Relaxed surfaces of PaIr3 (Pm-3m)

Miller indices refer to the conventional cell with roughly a = 4.1 Å. A slab's termination, or an adsorbate's site, needn't be the most stable one. Unless it was free, the lattice is the bulk crystal's, which may come from another functional.

A (111) slab (21 Ir and 7 Pa atoms), relaxed in r2SCAN+rVV10:
28
Lattice="5.7271 0 0 2.8636 4.9598 0 0 0 29.5285" pbc="T T F"
Pa 0 0 7.661
Ir 4.321 2.495 7.848
Ir 7.133 2.495 7.848
Ir 5.727 4.93 7.848
Ir 1.418 0.818 10.101
Ir 4.309 0.818 10.101
Ir 2.864 3.323 10.101
Pa 5.727 3.307 10.071
Pa 2.864 1.653 12.425
Ir 5.727 1.659 12.429
Ir 4.3 4.13 12.429
Ir 7.154 4.13 12.429
Pa 0 0 14.764
Ir 2.864 0 14.764
Ir 1.432 2.48 14.764
Ir 4.295 2.48 14.764
Ir 1.437 0.829 17.1
Ir 4.29 0.829 17.1
Ir 2.864 3.301 17.1
Pa 5.727 3.307 17.103
Ir 5.727 1.637 19.428
Ir 4.281 4.141 19.428
Ir 7.173 4.141 19.428
Pa 2.864 1.653 19.457
Ir 2.864 0.03 21.68
Ir 1.458 2.465 21.68
Ir 4.269 2.465 21.68
Pa 0 0 21.867

A (110) slab (30 Ir and 10 Pa atoms), relaxed in r2SCAN+rVV10:
40
Lattice="5.7271 0 0 0 8.0994 0 0 0 29.8178" pbc="T T F"
Ir 1.446 6.075 8.008
Ir 4.281 6.075 8.008
Pa 0 4.081 9.104
Pa 0 8.068 9.104
Ir 2.864 0.013 9.328
Ir 2.864 4.037 9.328
Ir 1.398 2.025 10.521
Ir 4.329 2.025 10.521
Ir 1.42 6.075 10.693
Ir 4.307 6.075 10.693
Ir 0 0.01 12.012
Ir 0 4.04 12.012
Pa 2.864 0.028 12.053
Pa 2.864 4.022 12.053
Ir 1.409 2.025 13.49
Ir 4.319 2.025 13.49
Ir 1.44 6.075 13.486
Ir 4.287 6.075 13.486
Pa 0 0 14.909
Ir 2.864 0 14.909
Pa 0 4.05 14.909
Ir 2.864 4.05 14.909
Ir 1.44 2.025 16.331
Ir 4.287 2.025 16.331
Ir 1.409 6.075 16.328
Ir 4.319 6.075 16.328
Ir 0 4.06 17.806
Pa 2.864 4.078 17.765
Ir 0 8.089 17.806
Pa 2.864 8.071 17.765
Ir 1.42 2.025 19.125
Ir 4.307 2.025 19.125
Ir 1.398 6.075 19.297
Ir 4.329 6.075 19.297
Ir 2.864 4.063 20.49
Ir 2.864 8.086 20.49
Pa 0 0.032 20.713
Pa 0 4.018 20.713
Ir 1.446 2.025 21.81
Ir 4.281 2.025 21.81

A (311) slab (27 Ir and 9 Pa atoms), relaxed in r2SCAN+rVV10:
36
Lattice="5.7271 0 0 2.8636 9.4974 0 0 0 25.2682" pbc="T T F"
Pa 5.727 0.01 7.823
Ir 1.451 4.778 7.957
Ir 4.276 4.778 7.957
Ir 2.864 0.166 8.066
Pa 5.727 6.929 8.738
Ir 2.864 6.951 8.932
Ir 1.377 2.198 8.976
Ir 4.35 2.198 8.976
Pa 2.864 4.336 10.215
Ir 5.727 4.361 10.239
Ir 4.284 9.007 10.207
Ir 7.17 9.007 10.207
Ir 2.864 1.703 11.432
Pa 5.727 1.729 11.371
Ir 4.312 6.499 11.435
Ir 7.142 6.499 11.435
Ir 1.432 3.885 12.634
Ir 4.295 3.885 12.634
Ir 2.864 8.634 12.634
Pa 5.727 8.634 12.634
Ir 1.449 1.271 13.833
Ir 4.278 1.271 13.833
Ir 5.727 6.068 13.836
Pa 2.864 6.042 13.897
Ir 2.864 3.41 15.029
Pa 5.727 3.435 15.053
Ir 4.284 8.261 15.062
Ir 7.17 8.261 15.062
Ir 5.727 0.819 16.336
Ir 4.24 5.573 16.292
Ir 7.214 5.573 16.292
Pa 2.864 0.842 16.53
Ir 5.727 7.604 17.202
Ir 1.412 2.993 17.312
Ir 4.315 2.993 17.312
Pa 2.864 7.76 17.445

A (100) slab (12 Ir and 4 Pa atoms), relaxed in r2SCAN+rVV10 with the first 8 atoms held:
16
Lattice="4.0497 0 0 0 4.0497 0 0 0 29.6739" pbc="T T F"
Pa 0 0 11.8
Ir 2.025 2.025 11.8
Ir 2.025 0 13.825
Ir 0 2.025 13.825
Pa 0 0 15.849
Ir 2.025 2.025 15.849
Ir 2.025 0 17.874
Ir 0 2.025 17.874
Pa 0 0 7.675
Ir 2.025 2.025 7.906
Ir 2.025 0 9.787
Ir 0 2.025 9.787
Ir 2.025 2.025 19.85
Pa 0 0 19.964
Ir 2.025 0 21.802
Ir 0 2.025 21.802

A (211) slab (42 Ir and 14 Pa atoms), relaxed in r2SCAN+rVV10:
56
Lattice="5.7271 0 0 0 14.0285 0 0 0 27.0729" pbc="T T F"
Ir 1.421 0.121 7.985
Ir 4.306 0.121 7.985
Pa 0 2.35 8.484
Pa 0 9.401 8.644
Ir 2.864 2.342 8.731
Ir 2.864 9.561 8.865
Ir 1.381 11.73 9.411
Ir 4.347 11.73 9.411
Ir 1.377 4.632 9.475
Ir 4.35 4.632 9.475
Pa 2.864 7.017 9.994
Ir 0 7.001 10.143
Ir 0 0.03 10.311
Pa 2.864 0.01 10.269
Ir 1.412 2.351 11.1
Ir 4.315 2.351 11.1
Ir 1.412 9.295 11.081
Ir 4.315 9.295 11.081
Pa 0 4.708 11.87
Ir 2.864 4.704 11.88
Pa 0 11.677 11.865
Ir 2.864 11.67 11.927
Ir 1.447 7.035 12.685
Ir 4.28 7.035 12.685
Ir 1.43 14.023 12.736
Ir 4.297 14.023 12.736
Ir 0 2.338 13.536
Pa 2.864 2.338 13.536
Ir 0 9.352 13.536
Pa 2.864 9.352 13.536
Ir 1.43 4.682 14.337
Ir 4.297 4.682 14.337
Ir 1.447 11.67 14.388
Ir 4.28 11.67 14.388
Ir 2.864 7.035 15.146
Pa 0 7.028 15.207
Pa 0 13.996 15.203
Ir 2.864 14.001 15.193
Ir 1.412 2.326 15.973
Ir 4.315 2.326 15.973
Ir 1.412 9.409 15.992
Ir 4.315 9.409 15.992
Ir 0 4.646 16.762
Pa 2.864 4.666 16.804
Ir 0 11.703 16.93
Pa 2.864 11.688 17.079
Ir 1.377 0.044 17.598
Ir 4.35 0.044 17.598
Ir 1.381 6.975 17.662
Ir 4.347 6.975 17.662
Ir 2.864 9.143 18.208
Ir 2.864 2.334 18.342
Pa 0 9.304 18.429
Pa 0 2.326 18.589
Ir 1.421 4.555 19.088
Ir 4.306 4.555 19.088

A (221) slab (48 Ir and 16 Pa atoms), relaxed in r2SCAN+rVV10:
64
Lattice="5.7271 0 0 0 17.1814 0 0 0 26.2992" pbc="T T F"
Ir 1.419 1.234 7.972
Ir 4.308 1.234 7.972
Pa 2.864 16.185 8.37
Pa 0 7.526 8.475
Ir 2.864 7.531 8.607
Ir 0 16.11 8.585
Ir 1.429 5.295 9.186
Ir 4.298 5.295 9.186
Ir 1.42 13.878 9.222
Ir 4.307 13.878 9.222
Pa 2.864 2.861 9.634
Pa 0 11.497 9.678
Ir 0 2.905 9.784
Ir 2.864 11.496 9.859
Ir 1.407 9.14 10.306
Ir 4.32 9.14 10.306
Ir 1.448 0.472 10.515
Ir 4.28 0.472 10.515
Pa 2.864 6.685 11.135
Ir 0 6.712 11.166
Pa 0 15.245 11.171
Ir 2.864 15.279 11.208
Ir 1.441 4.277 11.811
Ir 4.286 4.277 11.811
Ir 1.43 12.883 11.839
Ir 4.297 12.883 11.839
Ir 0 10.503 12.4
Pa 2.864 10.493 12.413
Pa 0 1.935 12.462
Ir 2.864 1.914 12.451
Ir 1.409 8.111 13.139
Ir 4.318 8.111 13.139
Ir 1.409 16.707 13.16
Ir 4.318 16.707 13.16
Pa 0 5.701 13.837
Ir 2.864 5.722 13.848
Ir 0 14.314 13.899
Pa 2.864 14.325 13.886
Ir 1.441 3.359 14.488
Ir 4.286 3.359 14.488
Ir 1.43 11.935 14.46
Ir 4.297 11.935 14.46
Ir 0 0.924 15.134
Ir 2.864 9.539 15.091
Pa 0 9.572 15.128
Pa 2.864 0.951 15.164
Ir 1.448 7.164 15.784
Ir 4.28 7.164 15.784
Ir 1.407 15.678 15.993
Ir 4.32 15.678 15.993
Ir 2.864 13.321 16.44
Ir 0 4.732 16.516
Pa 0 13.321 16.621
Pa 2.864 4.775 16.665
Ir 1.429 2.342 17.113
Ir 4.298 2.342 17.113
Ir 1.42 10.94 17.077
Ir 4.307 10.94 17.077
Ir 2.864 0.105 17.692
Ir 0 8.708 17.714
Pa 0 0.11 17.824
Pa 2.864 8.633 17.93
Ir 1.419 6.402 18.327
Ir 4.308 6.402 18.327

A (221) slab (24 Ir and 8 Pa atoms), relaxed in r2SCAN+rVV10 with the first 12 atoms held:
32
Lattice="5.7271 0 0 2.8636 8.5907 0 0 0 25.6242" pbc="T T F"
Pa 2.864 6.682 11.125
Ir 5.727 6.682 11.125
Ir 1.432 4.295 11.8
Ir 4.295 4.295 11.8
Ir 2.864 1.909 12.475
Pa 5.727 1.909 12.475
Ir 4.295 8.113 13.15
Ir 7.159 8.113 13.15
Ir 2.864 5.727 13.825
Pa 5.727 5.727 13.825
Ir 1.432 3.341 14.499
Ir 4.295 3.341 14.499
Ir 1.414 1.269 7.962
Ir 4.312 1.27 7.962
Pa 5.727 7.626 8.323
Ir 2.862 7.546 8.556
Ir 4.305 5.324 9.176
Ir 7.149 5.325 9.176
Pa 2.864 2.899 9.633
Ir 5.727 2.908 9.789
Ir 1.455 0.494 10.502
Ir 4.272 0.494 10.501
Ir 5.727 0.914 15.134
Pa 2.863 0.948 15.17
Ir 4.274 7.09 15.956
Ir 7.18 7.09 15.956
Ir 5.727 4.747 16.437
Pa 2.863 4.771 16.598
Ir 1.456 2.379 17.107
Ir 4.272 2.379 17.107
Ir 2.864 0.101 17.69
Pa 5.727 0.117 17.798

A (211) slab (21 Ir and 7 Pa atoms), relaxed in r2SCAN+rVV10 with the first 12 atoms held:
28
Lattice="5.7271 0 0 0 7.0143 0 0 0 26.2463" pbc="T T F"
Ir 1.432 2.338 11.057
Ir 4.295 2.338 11.057
Pa 0 4.676 11.883
Ir 2.864 4.676 11.883
Ir 1.432 0 12.71
Ir 4.295 0 12.71
Ir 0 2.338 13.536
Pa 2.864 2.338 13.536
Ir 1.432 4.676 14.363
Ir 4.295 4.676 14.363
Pa 0 0 15.19
Ir 2.864 0 15.19
Ir 1.41 0.132 7.954
Ir 4.317 0.132 7.954
Pa 0 2.388 8.474
Ir 2.864 2.35 8.697
Ir 1.394 4.636 9.41
Ir 4.333 4.636 9.41
Pa 2.864 6.993 10.217
Ir 0 0.009 10.272
Ir 1.418 2.395 15.974
Ir 4.309 2.395 15.974
Ir 0 4.679 16.905
Pa 2.864 4.656 17.059
Ir 1.367 6.995 17.578
Ir 4.36 6.995 17.578
Ir 2.864 2.178 18.235
Pa 0 2.353 18.412
